Relaxed surfaces of CuTePd6 (Fm-3m)

Miller indices refer to the conventional cell with roughly a = 7.9 Å. A slab's termination, or an adsorbate's site, needn't be the most stable one. Unless it was free, the lattice is the bulk crystal's, which may come from another functional.

A (111) slab (2 Cu, 12 Pd and 2 Te atoms), relaxed in RPBE with the first 8 atoms held:
16
Lattice="5.6873 0 0 -2.8436 4.9253 0 0 0 21.2455" pbc="T T F"
Cu 0 0 9.462
Pd 2.844 0 9.462
Pd -1.422 2.463 9.462
Pd 1.422 2.463 9.462
Pd 0 1.642 11.784
Te 2.844 1.642 11.784
Pd -1.422 4.104 11.784
Pd 1.422 4.104 11.784
Pd 1.407 0.813 7.171
Pd 4.28 0.813 7.171
Te 0 3.284 7.217
Pd 2.844 3.3 7.171
Cu 0 3.284 13.981
Pd 1.427 0.824 14.077
Pd 4.26 0.824 14.077
Pd 2.844 3.278 14.077

A (111) slab (2 Cu, 12 Pd and 2 Te atoms), relaxed in RPBE with the first 8 atoms held:
16
Lattice="5.6873 0 0 -2.8436 4.9253 0 0 0 21.2455" pbc="T T F"
Pd 1.407 0.813 5.921
Pd 4.28 0.813 5.921
Pd 2.844 3.3 5.921
Te 0 3.284 5.967
Cu 0 0 8.212
Pd 2.844 0 8.212
Pd -1.422 2.463 8.212
Pd 1.422 2.463 8.212
Pd 0 1.642 10.501
Pd -1.421 4.104 10.501
Pd 1.421 4.104 10.501
Te 2.844 1.642 10.763
Cu 0 3.284 12.721
Pd 1.411 0.815 12.879
Pd 4.276 0.815 12.879
Pd 2.844 3.296 12.879

A (111) slab with C added as an adsorbate (1 C, 6 Cu, 36 Pd and 6 Te atoms), relaxed in RPBE with the first 24 atoms held:
49
Lattice="0 9.8506 0 -8.5309 4.9253 0 0 0 21.2455" pbc="T T F"
Pd -1.407 0.813 5.921
Pd -2.844 3.3 5.921
Pd -7.124 5.738 5.921
Pd -4.251 5.738 5.921
Pd -1.436 5.738 5.921
Pd -5.687 8.226 5.921
Pd 0 8.226 5.921
Pd -7.095 10.663 5.921
Pd -4.28 10.663 5.921
Te -5.687 3.284 5.967
Te 0 3.284 5.967
Te -2.844 8.209 5.967
Cu 0 0 8.212
Pd -4.265 2.463 8.212
Pd -1.422 2.463 8.212
Pd -5.687 4.925 8.212
Cu -2.844 4.925 8.212
Pd 0 4.925 8.212
Pd -7.109 7.388 8.212
Pd -4.265 7.388 8.212
Pd -1.422 7.388 8.212
Cu -5.687 9.851 8.212
Pd -2.844 9.851 8.212
Pd -7.109 12.313 8.212
Te -5.687 6.567 10.364
Pd -1.432 4.111 10.503
Pd -1.411 9.036 10.503
Pd -5.687 11.48 10.503
Pd -7.105 4.108 10.559
Pd -4.269 4.108 10.559
Pd -8.526 6.569 10.559
Pd -2.848 6.569 10.559
Pd -7.108 9.025 10.559
Pd -4.266 9.025 10.559
Te -2.844 1.642 10.742
Te 0 6.567 10.742
Cu -0.039 3.306 12.731
Cu -2.805 8.231 12.731
Cu -5.687 13.089 12.731
Pd -2.823 3.282 12.894
Pd -1.41 5.729 12.894
Pd -0.021 8.207 12.894
Pd -7.1 10.691 12.894
Pd -4.275 10.691 12.894
Pd -1.434 10.654 12.894
Pd -7.164 5.714 13.015
Pd -4.21 5.714 13.015
Pd -5.687 8.273 13.015
C -5.687 6.567 13.796

A (111) slab with C added as an adsorbate (1 C, 6 Cu, 36 Pd and 6 Te atoms), relaxed in RPBE with the first 24 atoms held:
49
Lattice="0 9.8506 0 -8.5309 4.9253 0 0 0 21.2455" pbc="T T F"
Pd -1.407 0.813 5.921
Pd -2.844 3.3 5.921
Pd -7.124 5.738 5.921
Pd -4.251 5.738 5.921
Pd -1.436 5.738 5.921
Pd -5.687 8.226 5.921
Pd 0 8.226 5.921
Pd -7.095 10.663 5.921
Pd -4.28 10.663 5.921
Te -5.687 3.284 5.967
Te 0 3.284 5.967
Te -2.844 8.209 5.967
Cu 0 0 8.212
Pd -4.265 2.463 8.212
Pd -1.422 2.463 8.212
Pd -5.687 4.925 8.212
Cu -2.844 4.925 8.212
Pd 0 4.925 8.212
Pd -7.109 7.388 8.212
Pd -4.265 7.388 8.212
Pd -1.422 7.388 8.212
Cu -5.687 9.851 8.212
Pd -2.844 9.851 8.212
Pd -7.109 12.313 8.212
Pd -4.264 4.097 10.492
Pd -1.416 4.109 10.492
Pd -2.851 6.57 10.492
Pd -7.115 9.035 10.492
Pd -4.267 9.022 10.492
Pd -5.68 11.495 10.492
Pd 0 1.638 10.585
Pd -7.112 4.106 10.585
Pd -1.419 9.032 10.585
Te -2.836 1.637 10.686
Te -5.695 6.563 10.686
Te 0 6.576 10.686
Cu -5.619 3.244 12.724
Cu 0 3.362 12.724
Cu -2.911 8.17 12.724
Pd -2.811 3.287 12.839
Pd -4.279 5.716 12.839
Pd -1.441 5.773 12.839
Pd -5.72 8.212 12.839
Pd -4.252 10.641 12.839
Pd -7.09 10.698 12.839
Pd -1.457 0.841 13.157
Pd -7.074 5.766 13.157
Pd 0 8.168 13.157
C 0 0 13.983

A (111) slab with CH3 added as an adsorbate (1 C, 6 Cu, 3 H, 36 Pd and 6 Te atoms), relaxed in RPBE with the first 24 atoms held:
52
Lattice="0 9.8506 0 -8.5309 4.9253 0 0 0 21.2455" pbc="T T F"
Pd -1.407 0.813 5.921
Pd -2.844 3.3 5.921
Pd -7.124 5.738 5.921
Pd -4.251 5.738 5.921
Pd -1.436 5.738 5.921
Pd -5.687 8.226 5.921
Pd 0 8.226 5.921
Pd -7.095 10.663 5.921
Pd -4.28 10.663 5.921
Te -5.687 3.284 5.967
Te 0 3.284 5.967
Te -2.844 8.209 5.967
Cu 0 0 8.212
Pd -4.265 2.463 8.212
Pd -1.422 2.463 8.212
Pd -5.687 4.925 8.212
Cu -2.844 4.925 8.212
Pd 0 4.925 8.212
Pd -7.109 7.388 8.212
Pd -4.265 7.388 8.212
Pd -1.422 7.388 8.212
Cu -5.687 9.851 8.212
Pd -2.844 9.851 8.212
Pd -7.109 12.313 8.212
Pd -0.088 1.633 10.493
Pd -4.229 4.039 10.492
Pd -7.096 4.131 10.492
Pd -1.373 4.159 10.508
Pd -2.876 6.561 10.492
Pd -7.055 8.931 10.544
Pd -4.254 9.044 10.529
Pd -1.412 8.984 10.508
Pd -5.748 11.467 10.494
Te -5.682 6.527 10.653
Te -0.009 6.569 10.784
Te -2.854 11.481 10.786
Cu -0.022 3.275 12.722
Cu -2.84 8.204 12.722
Cu -5.691 13.133 12.704
Pd -4.282 5.737 12.829
Pd -7.131 5.787 12.821
Pd -2.831 3.303 12.881
Pd -1.464 5.766 12.9
Pd -7.127 10.621 12.877
Pd -1.42 10.643 12.899
Pd -4.293 10.674 12.886
Pd -8.497 13.154 12.886
Pd -5.666 8.255 13.066
C -5.648 8.087 15.122
H -6.528 7.509 15.427
H -4.719 7.592 15.428
H -5.696 9.114 15.507

A (111) slab (6 Cu, 36 Pd and 6 Te atoms), relaxed in RPBE with the first 24 atoms held:
48
Lattice="0 9.8506 0 -8.5309 4.9253 0 0 0 21.2455" pbc="T T F"
Pd -1.407 0.813 5.921
Pd -2.844 3.3 5.921
Pd -7.124 5.738 5.921
Pd -4.251 5.738 5.921
Pd -1.436 5.738 5.921
Pd -5.687 8.226 5.921
Pd 0 8.226 5.921
Pd -7.095 10.663 5.921
Pd -4.28 10.663 5.921
Te -5.687 3.284 5.967
Te 0 3.284 5.967
Te -2.844 8.209 5.967
Cu 0 0 8.212
Pd -4.265 2.463 8.212
Pd -1.422 2.463 8.212
Pd -5.687 4.925 8.212
Cu -2.844 4.925 8.212
Pd 0 4.925 8.212
Pd -7.109 7.388 8.212
Pd -4.265 7.388 8.212
Pd -1.422 7.388 8.212
Cu -5.687 9.851 8.212
Pd -2.844 9.851 8.212
Pd -7.109 12.313 8.212
Pd -0.069 1.647 10.508
Pd -4.23 4.053 10.498
Pd -7.08 4.162 10.498
Pd -1.39 4.165 10.503
Pd -2.901 6.574 10.506
Pd -7.075 8.973 10.502
Pd -1.387 8.979 10.502
Pd -4.233 9.087 10.499
Pd -5.751 11.496 10.507
Te -5.683 6.562 10.768
Te 0.001 6.562 10.794
Te -2.844 11.485 10.796
Cu -0.006 3.286 12.726
Cu -2.838 8.211 12.725
Cu -5.685 13.129 12.72
Pd -2.812 3.299 12.893
Pd -4.271 5.709 12.884
Pd -7.138 5.773 12.881
Pd -1.454 5.77 12.9
Pd -5.651 8.219 12.883
Pd -7.113 10.625 12.897
Pd -1.423 10.634 12.902
Pd -4.295 10.686 12.9
Pd -8.491 13.15 12.893
